Relaxed crystal structures

CuSi2P3 (Imm2), no spin, relaxed in r2SCAN:
{"group": "Imm2", "cell": {"a": 11.03, "b": 3.679, "c": 5.272}, "sites": [["Cu", "2a", 0, 0, 0], ["Si", "4c", 0.3365, 0, -0.0096], ["P", "2b", 0, 0.5, 0.2481], ["P", "4c", 0.1664, 0, 0.7495]]}
